Relaxed surfaces of GdLa3Ni4 (P3m1)

Miller indices refer to the conventional cell with roughly a = 4.0 Å, c = 14.3 Å. A slab's termination, or an adsorbate's site, needn't be the most stable one. Unless it was free, the lattice is the bulk crystal's, which may come from another functional.

A (0001) slab (2 Gd, 6 La and 8 Ni atoms, net moment 1.1 μB), relaxed in r2SCAN with the first 8 atoms held:
16
Lattice="4.0401 0 0 -2.0201 3.4989 0 0 0 40.6133" pbc="T T F"
La 0 2.333 14.675
Ni 0 0 16.61
Ni 2.02 1.166 16.604
La 0 2.333 18.468
La 2.02 1.166 22.145
Ni 0 0 24.019
Ni 0 2.333 24.042
Gd 2.02 1.166 25.783
La 2.02 1.166 7.828
Ni 0 0 9.605
Ni 0 2.333 9.631
Gd 2.02 1.166 11.417
La 0 2.333 28.958
Ni 0 0 30.922
Ni 2.02 1.166 30.929
La 0 2.333 32.687

A (0001) slab (2 Gd, 6 La and 8 Ni atoms, net moment 0.2 μB), relaxed in r2SCAN with the first 8 atoms held:
16
Lattice="4.0401 0 0 -2.0201 3.4989 0 0 0 41.0729" pbc="T T F"
La 2.02 1.166 15.29
Ni 0 0 17.164
Ni 0 2.333 17.187
Gd 2.02 1.166 18.928
La 0 2.333 22.145
Ni 0 0 24.08
Ni 2.02 1.166 24.075
La 0 2.333 25.938
La 0 2.333 7.989
Ni 0 0 9.768
Ni 2.02 1.166 9.765
La 0 2.333 11.701
La 2.02 1.166 29.523
Ni 0 0 31.49
Ni 0 2.333 31.508
Gd 2.02 1.166 33.108
